Relaxed structures from a DFT study of the surface groups on fluorinated rutile TiO2(110), with 5.2 terminal F and 5.2 bridging F per nm²

They can include metastable forms, forms that only their symmetry keeps from distorting, and reference structures, such as a clean host or a free molecule. Many lattices were held, and may come from another functional. Learned potentials proposed many of the starting structures, and made any amorphous part.

A slab (12 F, 12 H, 72 O and 36 Ti atoms), relaxed in r2SCAN+rVV10 with the first 54 atoms held:
132
Lattice="10.9719 0 0 3.3121 10.4601 0 0 0 21" pbc="T T F"
H 0.694 0.504 4.75
H 3.074 2.247 4.75
H 5.455 3.991 4.75
H 7.835 5.734 4.75
H 10.216 7.477 4.75
H 12.597 9.221 4.75
O 2.484 1.582 5.141
O 4.865 3.325 5.141
O 7.245 5.068 5.141
O 9.626 6.812 5.141
O 12.007 8.555 5.141
O 3.415 10.299 5.141
H 6.2 1.511 5.183
H 8.581 3.255 5.183
H 10.962 4.998 5.183
H 2.371 6.741 5.183
H 4.751 8.485 5.183
H 7.132 10.228 5.183
O 6.676 0.872 5.751
O 9.057 2.615 5.751
O 11.438 4.358 5.751
O 2.846 6.102 5.751
O 5.227 7.845 5.751
O 7.608 9.588 5.751
Ti 0 0 7.02
Ti 5.486 0 7.02
O 9.032 0.152 7.02
O 4.321 1.591 7.02
Ti 2.381 1.743 7.02
Ti 7.867 1.743 7.02
O 11.413 1.895 7.02
O 6.701 3.335 7.02
Ti 4.761 3.487 7.02
Ti 10.247 3.487 7.02
O 2.822 3.639 7.02
O 9.082 5.078 7.02
Ti 1.656 5.23 7.02
Ti 7.142 5.23 7.02
O 5.202 5.382 7.02
O 11.463 6.821 7.02
Ti 4.037 6.973 7.02
Ti 9.523 6.973 7.02
O 7.583 7.125 7.02
O 2.871 8.565 7.02
Ti 6.417 8.717 7.02
Ti 11.903 8.717 7.02
O 9.963 8.869 7.02
O 5.252 10.308 7.02
O 6.676 0.872 8.288
O 9.057 2.615 8.288
O 11.438 4.358 8.288
O 2.846 6.102 8.288
O 5.227 7.845 8.288
O 7.608 9.588 8.288
O 2.405 1.735 9.029
O 4.786 3.478 9.03
O 7.166 5.222 9.029
O 9.547 6.964 9.029
O 11.928 8.708 9.029
O 3.336 10.452 9.029
Ti 6.683 0.857 10.248
Ti 9.062 2.602 10.248
Ti 11.444 4.343 10.248
Ti 2.855 6.084 10.248
Ti 5.229 7.834 10.248
Ti 7.616 9.571 10.248
O 8.62 0.724 10.278
Ti 1.163 0.831 10.323
O 4.761 0.998 10.293
O 11 2.467 10.278
Ti 3.545 2.571 10.32
O 7.141 2.742 10.294
O 2.409 4.21 10.279
Ti 5.924 4.317 10.324
O 9.522 4.485 10.294
O 4.79 5.954 10.279
Ti 8.304 6.062 10.32
O 11.903 6.228 10.294
O 7.17 7.697 10.279
Ti 10.688 7.801 10.323
O 3.312 7.972 10.293
O 9.551 9.44 10.28
Ti 13.065 9.548 10.32
O 5.693 9.715 10.293
O 2.396 1.736 11.568
O 4.777 3.479 11.568
O 7.159 5.221 11.568
O 9.539 6.966 11.568
O 11.919 8.709 11.568
O 3.329 10.452 11.568
O 6.697 0.855 12.271
O 9.077 2.598 12.271
O 11.459 4.34 12.271
O 2.868 6.084 12.271
O 5.248 7.828 12.272
O 7.629 9.57 12.271
O 9.032 0.165 13.525
O 4.36 1.55 13.546
Ti 7.935 1.661 13.463
O 11.413 1.909 13.525
O 6.741 3.294 13.545
Ti 10.316 3.404 13.463
O 2.822 3.651 13.524
O 9.122 5.037 13.547
Ti 1.725 5.147 13.463
O 5.203 5.395 13.525
O 11.502 6.781 13.546
Ti 4.105 6.89 13.463
O 7.583 7.138 13.524
O 2.911 8.524 13.546
Ti 6.486 8.634 13.463
O 9.964 8.882 13.524
O 5.292 10.267 13.546
Ti 8.867 10.377 13.463
Ti 2.44 1.673 13.649
Ti 4.822 3.415 13.649
Ti 7.202 5.16 13.649
Ti 9.583 6.902 13.649
Ti 11.963 8.647 13.649
Ti 3.372 10.389 13.649
F 6.698 0.854 14.771
F 9.079 2.597 14.771
F 11.46 4.341 14.771
F 2.868 6.084 14.771
F 5.248 7.828 14.771
F 7.63 9.571 14.771
F 10.968 0.019 15.399
F 2.378 1.761 15.4
F 4.757 3.506 15.399
F 7.139 5.248 15.4
F 9.519 6.991 15.399
F 11.899 8.736 15.4

A slab (12 F, 12 H, 72 O and 36 Ti atoms), relaxed in rev-vdW-DF2 with the first 54 atoms held:
132
Lattice="10.9719 0 0 3.3121 10.4601 0 0 0 21" pbc="T T F"
H 0.694 0.504 4.75
H 3.074 2.247 4.75
H 5.455 3.991 4.75
H 7.835 5.734 4.75
H 10.216 7.477 4.75
H 12.597 9.221 4.75
O 2.484 1.582 5.141
O 4.865 3.325 5.141
O 7.245 5.068 5.141
O 9.626 6.812 5.141
O 12.007 8.555 5.141
O 3.415 10.299 5.141
H 6.2 1.511 5.183
H 8.581 3.255 5.183
H 10.962 4.998 5.183
H 2.371 6.741 5.183
H 4.751 8.485 5.183
H 7.132 10.228 5.183
O 6.676 0.872 5.751
O 9.057 2.615 5.751
O 11.438 4.358 5.751
O 2.846 6.102 5.751
O 5.227 7.845 5.751
O 7.608 9.588 5.751
Ti 0 0 7.02
Ti 5.486 0 7.02
O 9.032 0.152 7.02
O 4.321 1.591 7.02
Ti 2.381 1.743 7.02
Ti 7.867 1.743 7.02
O 11.413 1.895 7.02
O 6.701 3.335 7.02
Ti 4.761 3.487 7.02
Ti 10.247 3.487 7.02
O 2.822 3.639 7.02
O 9.082 5.078 7.02
Ti 1.656 5.23 7.02
Ti 7.142 5.23 7.02
O 5.202 5.382 7.02
O 11.463 6.821 7.02
Ti 4.037 6.973 7.02
Ti 9.523 6.973 7.02
O 7.583 7.125 7.02
O 2.871 8.565 7.02
Ti 6.417 8.717 7.02
Ti 11.903 8.717 7.02
O 9.963 8.869 7.02
O 5.252 10.308 7.02
O 6.676 0.872 8.288
O 9.057 2.615 8.288
O 11.438 4.358 8.288
O 2.846 6.102 8.288
O 5.227 7.845 8.288
O 7.608 9.588 8.288
O 2.408 1.735 9.042
O 4.789 3.478 9.042
O 7.17 5.222 9.042
O 9.55 6.965 9.042
O 11.931 8.708 9.042
O 3.34 10.451 9.042
O 8.621 0.721 10.298
Ti 6.675 0.85 10.262
O 4.761 0.997 10.315
Ti 3.511 2.547 10.35
O 11.001 2.465 10.299
Ti 9.056 2.593 10.262
O 7.142 2.741 10.315
O 2.41 4.208 10.299
Ti 11.437 4.336 10.262
O 9.523 4.484 10.315
O 4.791 5.952 10.299
Ti 2.846 6.08 10.262
O 11.903 6.227 10.315
O 7.171 7.695 10.299
Ti 5.226 7.823 10.263
O 3.312 7.971 10.315
O 9.552 9.438 10.299
Ti 7.607 9.566 10.262
O 5.693 9.714 10.315
Ti 1.13 0.803 10.351
Ti 5.891 4.29 10.351
Ti 8.272 6.033 10.35
Ti 10.653 7.776 10.351
Ti 13.033 9.52 10.35
O 2.395 1.734 11.61
O 4.776 3.477 11.61
O 7.156 5.22 11.61
O 9.537 6.964 11.61
O 11.918 8.707 11.61
O 3.327 10.45 11.61
O 6.697 0.851 12.306
O 9.077 2.595 12.306
O 11.458 4.339 12.306
O 2.867 6.082 12.306
O 5.247 7.825 12.306
O 7.628 9.569 12.306
Ti 7.918 1.678 13.506
Ti 10.298 3.422 13.506
Ti 1.707 5.166 13.506
Ti 4.088 6.908 13.507
Ti 6.468 8.652 13.506
Ti 8.849 10.395 13.506
O 9.032 0.162 13.581
O 4.36 1.548 13.592
O 11.413 1.905 13.581
O 6.74 3.291 13.592
O 2.821 3.649 13.581
O 9.121 5.034 13.591
O 5.202 5.392 13.581
O 11.501 6.778 13.591
O 7.583 7.135 13.58
O 2.91 8.521 13.592
O 9.963 8.878 13.58
O 5.291 10.264 13.591
Ti 2.426 1.686 13.713
Ti 4.806 3.429 13.714
Ti 7.187 5.172 13.714
Ti 9.568 6.916 13.714
Ti 11.948 8.659 13.714
Ti 3.357 10.402 13.714
F 6.695 0.854 14.831
F 9.075 2.598 14.831
F 11.455 4.342 14.831
F 2.865 6.085 14.831
F 5.246 7.828 14.831
F 7.626 9.571 14.831
F 0.005 0.004 15.478
F 2.386 1.746 15.477
F 4.766 3.491 15.478
F 7.147 5.234 15.478
F 9.528 6.976 15.478
F 11.907 8.72 15.478

A slab (12 F, 12 H, 72 O and 36 Ti atoms), relaxed in PBEsol with the first 54 atoms held:
132
Lattice="10.9719 0 0 3.3121 10.4601 0 0 0 21" pbc="T T F"
H 0.694 0.504 4.75
H 3.074 2.247 4.75
H 5.455 3.991 4.75
H 7.835 5.734 4.75
H 10.216 7.477 4.75
H 12.597 9.221 4.75
O 2.484 1.582 5.141
O 4.865 3.325 5.141
O 7.245 5.068 5.141
O 9.626 6.812 5.141
O 12.007 8.555 5.141
O 3.415 10.299 5.141
H 6.2 1.511 5.183
H 8.581 3.255 5.183
H 10.962 4.998 5.183
H 2.371 6.741 5.183
H 4.751 8.485 5.183
H 7.132 10.228 5.183
O 6.676 0.872 5.751
O 9.057 2.615 5.751
O 11.438 4.358 5.751
O 2.846 6.102 5.751
O 5.227 7.845 5.751
O 7.608 9.588 5.751
Ti 0 0 7.02
Ti 5.486 0 7.02
O 9.032 0.152 7.02
O 4.321 1.591 7.02
Ti 2.381 1.743 7.02
Ti 7.867 1.743 7.02
O 11.413 1.895 7.02
O 6.701 3.335 7.02
Ti 4.761 3.487 7.02
Ti 10.247 3.487 7.02
O 2.822 3.639 7.02
O 9.082 5.078 7.02
Ti 1.656 5.23 7.02
Ti 7.142 5.23 7.02
O 5.202 5.382 7.02
O 11.463 6.821 7.02
Ti 4.037 6.973 7.02
Ti 9.523 6.973 7.02
O 7.583 7.125 7.02
O 2.871 8.565 7.02
Ti 6.417 8.717 7.02
Ti 11.903 8.717 7.02
O 9.963 8.869 7.02
O 5.252 10.308 7.02
O 6.676 0.872 8.288
O 9.057 2.615 8.288
O 11.438 4.358 8.288
O 2.846 6.102 8.288
O 5.227 7.845 8.288
O 7.608 9.588 8.288
O 2.411 1.736 9.03
O 4.792 3.479 9.03
O 7.172 5.223 9.03
O 9.553 6.966 9.03
O 11.933 8.71 9.03
O 3.342 10.453 9.03
O 8.621 0.722 10.282
Ti 1.126 0.799 10.329
Ti 6.659 0.836 10.25
O 4.762 0.996 10.299
Ti 3.507 2.542 10.329
O 11.002 2.465 10.283
Ti 9.039 2.58 10.25
O 7.143 2.74 10.299
O 2.41 4.208 10.283
Ti 5.888 4.286 10.329
Ti 11.42 4.323 10.25
O 9.523 4.483 10.299
O 4.791 5.952 10.283
Ti 8.268 6.029 10.329
Ti 2.829 6.066 10.25
O 11.904 6.227 10.299
O 7.172 7.695 10.283
Ti 5.209 7.81 10.25
Ti 10.649 7.772 10.329
O 3.313 7.97 10.299
O 9.552 9.438 10.283
Ti 13.03 9.516 10.329
Ti 7.59 9.553 10.25
O 5.693 9.713 10.299
O 2.397 1.734 11.58
O 4.778 3.477 11.58
O 7.159 5.22 11.58
O 9.539 6.964 11.58
O 11.92 8.707 11.58
O 3.329 10.451 11.58
O 6.698 0.85 12.277
O 9.079 2.594 12.277
O 11.459 4.338 12.277
O 2.868 6.081 12.278
O 5.249 7.824 12.277
O 7.629 9.567 12.277
O 9.035 0.16 13.535
Ti 7.94 1.649 13.467
O 11.416 1.903 13.535
Ti 10.321 3.392 13.467
O 2.824 3.647 13.535
Ti 1.729 5.135 13.467
O 5.205 5.39 13.535
Ti 4.11 6.879 13.467
O 7.585 7.133 13.536
Ti 6.491 8.622 13.467
O 9.966 8.877 13.535
Ti 8.871 10.365 13.467
O 4.359 1.549 13.56
O 6.74 3.292 13.56
O 9.121 5.035 13.56
O 11.501 6.779 13.56
O 2.91 8.522 13.561
O 5.291 10.266 13.56
Ti 2.444 1.661 13.665
Ti 4.824 3.404 13.665
Ti 7.205 5.148 13.666
Ti 9.586 6.891 13.665
Ti 11.966 8.635 13.665
Ti 3.375 10.378 13.665
F 6.698 0.851 14.776
F 9.079 2.595 14.776
F 11.459 4.338 14.776
F 2.868 6.081 14.776
F 5.249 7.825 14.776
F 7.629 9.568 14.776
F 10.965 0.022 15.415
F 2.374 1.764 15.415
F 4.755 3.509 15.415
F 7.136 5.251 15.416
F 9.516 6.995 15.415
F 11.896 8.738 15.415
